Relaxed surfaces of C5Hf6Zr4O10Cs3 (Cmcm)

Miller indices refer to the conventional cell with roughly a = 16.2 Å, b = 5.6 Å, c = 19.7 Å. A slab's termination, or an adsorbate's site, needn't be the most stable one. Unless it was free, the lattice is the bulk crystal's, which may come from another functional.

A (001) slab with CO added as an adsorbate (21 C, 12 Cs, 24 Hf, 41 O and 16 Zr atoms), relaxed in RPBE with the first 99 atoms held:
114
Lattice="5.6925 0 0 0 16.4077 0 0 0 36.4983" pbc="T T F"
Cs 0.047 0 7.089
Cs 2.876 4.972 7.141
Cs 2.876 11.435 7.141
O 3.819 0 9.497
O 1.002 1.627 9.516
O 3.794 3.337 9.518
O 0.984 4.886 9.522
O 3.846 6.537 9.517
O 0.958 8.204 9.538
O 3.846 9.871 9.517
O 0.984 11.521 9.522
O 3.794 13.071 9.518
O 1.002 14.781 9.516
Hf 1.941 0 10.609
Zr 4.771 1.642 10.62
Hf 1.925 3.271 10.622
Hf 4.782 4.916 10.625
Zr 1.917 6.571 10.617
Hf 4.775 8.204 10.568
Zr 1.917 9.836 10.617
Hf 4.782 11.491 10.625
Hf 1.925 13.137 10.622
Zr 4.771 14.766 10.62
C 0.034 0 11.966
C 2.879 1.643 11.971
C 0.031 3.293 11.979
C 2.877 4.911 11.982
C 0.027 6.563 11.964
C 2.881 8.204 11.959
C 0.027 9.844 11.964
C 2.877 11.497 11.982
C 0.031 13.114 11.979
C 2.879 14.764 11.971
Hf 3.829 0 13.29
Zr 0.983 1.624 13.305
Hf 3.826 3.276 13.329
Hf 0.982 4.922 13.327
Zr 3.83 6.572 13.299
Hf 0.976 8.204 13.288
Zr 3.83 9.836 13.299
Hf 0.982 11.486 13.327
Hf 3.826 13.132 13.329
Zr 0.983 14.784 13.305
O 1.954 0 14.443
O 4.74 1.636 14.449
O 1.891 6.572 14.44
O 4.796 8.204 14.428
O 1.891 9.836 14.44
O 4.74 14.772 14.449
O 1.952 3.327 14.46
O 4.796 4.884 14.455
O 4.796 11.524 14.455
O 1.952 13.08 14.46
Cs 3.364 0 17.001
Cs 0.305 2.827 17
Cs 3.151 5.377 16.998
Cs 0.518 8.204 16.998
Cs 3.151 11.031 16.998
Cs 0.305 13.581 17
O 1.95 3.32 19.543
O 4.798 4.877 19.538
O 1.893 6.568 19.55
O 1.893 9.84 19.55
O 4.798 11.531 19.538
O 1.95 13.088 19.543
O 1.949 0 19.571
O 4.737 1.632 19.558
O 4.8 8.204 19.555
O 4.737 14.776 19.558
Hf 3.823 0 20.711
Zr 0.984 1.632 20.699
Hf 3.828 3.282 20.671
Hf 0.98 4.928 20.669
Zr 3.829 6.58 20.693
Hf 0.983 8.204 20.708
Zr 3.829 9.828 20.693
Hf 0.98 11.48 20.669
Hf 3.828 13.126 20.671
Zr 0.984 14.776 20.699
C 0.035 0 22.039
C 2.874 1.64 22.034
C 0.031 3.293 22.017
C 2.877 4.91 22.02
C 0.033 6.56 22.028
C 2.88 8.204 22.032
C 0.033 9.847 22.028
C 2.877 11.497 22.02
C 0.031 13.115 22.017
C 2.874 14.767 22.034
Hf 1.929 0 23.43
Zr 4.764 1.632 23.382
Hf 1.936 3.287 23.373
Hf 4.771 4.933 23.376
Zr 1.925 6.562 23.379
Hf 4.787 8.204 23.389
Zr 1.925 9.846 23.379
Hf 4.771 11.475 23.376
Hf 1.936 13.12 23.373
Zr 4.764 14.775 23.382
O 3.801 -0.001 24.461
O 0.997 1.668 24.479
O 3.826 3.32 24.478
O 0.946 4.869 24.479
O 3.844 6.575 24.484
O 0.97 8.202 24.504
O 3.844 9.828 24.483
O 0.944 11.542 24.48
O 3.827 13.091 24.477
O 0.997 14.741 24.482
Cs 0.024 13.203 26.849
Cs 0.023 3.281 26.858
Cs 2.891 8.126 26.892
C 0.084 6.118 29.3
O 0.093 6.35 30.44

A (001) slab with CO added as an adsorbate (21 C, 12 Cs, 24 Hf, 41 O and 16 Zr atoms), relaxed in RPBE with the first 99 atoms held:
114
Lattice="5.6925 0 0 0 16.4077 0 0 0 36.4983" pbc="T T F"
Cs 0.047 0 7.089
Cs 2.876 4.972 7.141
Cs 2.876 11.435 7.141
O 3.819 0 9.497
O 1.002 1.627 9.516
O 3.794 3.337 9.518
O 0.984 4.886 9.522
O 3.846 6.537 9.517
O 0.958 8.204 9.538
O 3.846 9.871 9.517
O 0.984 11.521 9.522
O 3.794 13.071 9.518
O 1.002 14.781 9.516
Hf 1.941 0 10.609
Zr 4.771 1.642 10.62
Hf 1.925 3.271 10.622
Hf 4.782 4.916 10.625
Zr 1.917 6.571 10.617
Hf 4.775 8.204 10.568
Zr 1.917 9.836 10.617
Hf 4.782 11.491 10.625
Hf 1.925 13.137 10.622
Zr 4.771 14.766 10.62
C 0.034 0 11.966
C 2.879 1.643 11.971
C 0.031 3.293 11.979
C 2.877 4.911 11.982
C 0.027 6.563 11.964
C 2.881 8.204 11.959
C 0.027 9.844 11.964
C 2.877 11.497 11.982
C 0.031 13.114 11.979
C 2.879 14.764 11.971
Hf 3.829 0 13.29
Zr 0.983 1.624 13.305
Hf 3.826 3.276 13.329
Hf 0.982 4.922 13.327
Zr 3.83 6.572 13.299
Hf 0.976 8.204 13.288
Zr 3.83 9.836 13.299
Hf 0.982 11.486 13.327
Hf 3.826 13.132 13.329
Zr 0.983 14.784 13.305
O 1.954 0 14.443
O 4.74 1.636 14.449
O 1.891 6.572 14.44
O 4.796 8.204 14.428
O 1.891 9.836 14.44
O 4.74 14.772 14.449
O 1.952 3.327 14.46
O 4.796 4.884 14.455
O 4.796 11.524 14.455
O 1.952 13.08 14.46
Cs 3.364 0 17.001
Cs 0.305 2.827 17
Cs 3.151 5.377 16.998
Cs 0.518 8.204 16.998
Cs 3.151 11.031 16.998
Cs 0.305 13.581 17
O 1.95 3.32 19.543
O 4.798 4.877 19.538
O 1.893 6.568 19.55
O 1.893 9.84 19.55
O 4.798 11.531 19.538
O 1.95 13.088 19.543
O 1.949 0 19.571
O 4.737 1.632 19.558
O 4.8 8.204 19.555
O 4.737 14.776 19.558
Hf 3.823 0 20.711
Zr 0.984 1.632 20.699
Hf 3.828 3.282 20.671
Hf 0.98 4.928 20.669
Zr 3.829 6.58 20.693
Hf 0.983 8.204 20.708
Zr 3.829 9.828 20.693
Hf 0.98 11.48 20.669
Hf 3.828 13.126 20.671
Zr 0.984 14.776 20.699
C 0.035 0 22.039
C 2.874 1.64 22.034
C 0.031 3.293 22.017
C 2.877 4.91 22.02
C 0.033 6.56 22.028
C 2.88 8.204 22.032
C 0.033 9.847 22.028
C 2.877 11.497 22.02
C 0.031 13.115 22.017
C 2.874 14.767 22.034
Hf 1.929 0 23.43
Zr 4.764 1.632 23.382
Hf 1.936 3.287 23.373
Hf 4.771 4.933 23.376
Zr 1.925 6.562 23.379
Hf 4.787 8.204 23.389
Zr 1.925 9.846 23.379
Hf 4.771 11.475 23.376
Hf 1.936 13.12 23.373
Zr 4.764 14.775 23.382
O 3.802 0.002 24.459
O 0.997 1.668 24.481
O 3.828 3.317 24.476
O 0.944 4.866 24.479
O 3.844 6.579 24.482
O 0.969 8.208 24.505
O 3.846 9.832 24.483
O 0.945 11.536 24.479
O 3.826 13.087 24.473
O 0.997 14.739 24.478
Cs 0.025 3.221 26.851
Cs 2.887 8.289 26.894
Cs 0.023 13.115 26.872
C 2.831 11.365 29.19
O 2.837 11.761 30.283

A (001) slab (20 C, 12 Cs, 24 Hf, 40 O and 16 Zr atoms), relaxed in RPBE with the first 99 atoms held:
112
Lattice="5.6925 0 0 0 16.4077 0 0 0 36.4983" pbc="T T F"
Cs 0.047 0 7.089
Cs 2.876 4.972 7.141
Cs 2.876 11.435 7.141
O 3.819 0 9.497
O 1.002 1.627 9.516
O 3.794 3.337 9.518
O 0.984 4.886 9.522
O 3.846 6.537 9.517
O 0.958 8.204 9.538
O 3.846 9.871 9.517
O 0.984 11.521 9.522
O 3.794 13.071 9.518
O 1.002 14.781 9.516
Hf 1.941 0 10.609
Zr 4.771 1.642 10.62
Hf 1.925 3.271 10.622
Hf 4.782 4.916 10.625
Zr 1.917 6.571 10.617
Hf 4.775 8.204 10.568
Zr 1.917 9.836 10.617
Hf 4.782 11.491 10.625
Hf 1.925 13.137 10.622
Zr 4.771 14.766 10.62
C 0.034 0 11.966
C 2.879 1.643 11.971
C 0.031 3.293 11.979
C 2.877 4.911 11.982
C 0.027 6.563 11.964
C 2.881 8.204 11.959
C 0.027 9.844 11.964
C 2.877 11.497 11.982
C 0.031 13.114 11.979
C 2.879 14.764 11.971
Hf 3.829 0 13.29
Zr 0.983 1.624 13.305
Hf 3.826 3.276 13.329
Hf 0.982 4.922 13.327
Zr 3.83 6.572 13.299
Hf 0.976 8.204 13.288
Zr 3.83 9.836 13.299
Hf 0.982 11.486 13.327
Hf 3.826 13.132 13.329
Zr 0.983 14.784 13.305
O 1.954 0 14.443
O 4.74 1.636 14.449
O 1.891 6.572 14.44
O 4.796 8.204 14.428
O 1.891 9.836 14.44
O 4.74 14.772 14.449
O 1.952 3.327 14.46
O 4.796 4.884 14.455
O 4.796 11.524 14.455
O 1.952 13.08 14.46
Cs 3.364 0 17.001
Cs 0.305 2.827 17
Cs 3.151 5.377 16.998
Cs 0.518 8.204 16.998
Cs 3.151 11.031 16.998
Cs 0.305 13.581 17
O 1.95 3.32 19.543
O 4.798 4.877 19.538
O 1.893 6.568 19.55
O 1.893 9.84 19.55
O 4.798 11.531 19.538
O 1.95 13.088 19.543
O 1.949 0 19.571
O 4.737 1.632 19.558
O 4.8 8.204 19.555
O 4.737 14.776 19.558
Hf 3.823 0 20.711
Zr 0.984 1.632 20.699
Hf 3.828 3.282 20.671
Hf 0.98 4.928 20.669
Zr 3.829 6.58 20.693
Hf 0.983 8.204 20.708
Zr 3.829 9.828 20.693
Hf 0.98 11.48 20.669
Hf 3.828 13.126 20.671
Zr 0.984 14.776 20.699
C 0.035 0 22.039
C 2.874 1.64 22.034
C 0.031 3.293 22.017
C 2.877 4.91 22.02
C 0.033 6.56 22.028
C 2.88 8.204 22.032
C 0.033 9.847 22.028
C 2.877 11.497 22.02
C 0.031 13.115 22.017
C 2.874 14.767 22.034
Hf 1.929 0 23.43
Zr 4.764 1.632 23.382
Hf 1.936 3.287 23.373
Hf 4.771 4.933 23.376
Zr 1.925 6.562 23.379
Hf 4.787 8.204 23.389
Zr 1.925 9.846 23.379
Hf 4.771 11.475 23.376
Hf 1.936 13.12 23.373
Zr 4.764 14.775 23.382
O 3.801 0.001 24.46
O 0.997 1.668 24.482
O 3.827 3.317 24.477
O 0.944 4.866 24.478
O 3.844 6.578 24.479
O 0.97 8.207 24.503
O 3.844 9.831 24.486
O 0.945 11.539 24.482
O 3.826 13.088 24.476
O 0.997 14.74 24.478
Cs 0.025 3.233 26.853
Cs 2.889 8.224 26.903
Cs 0.025 13.168 26.857
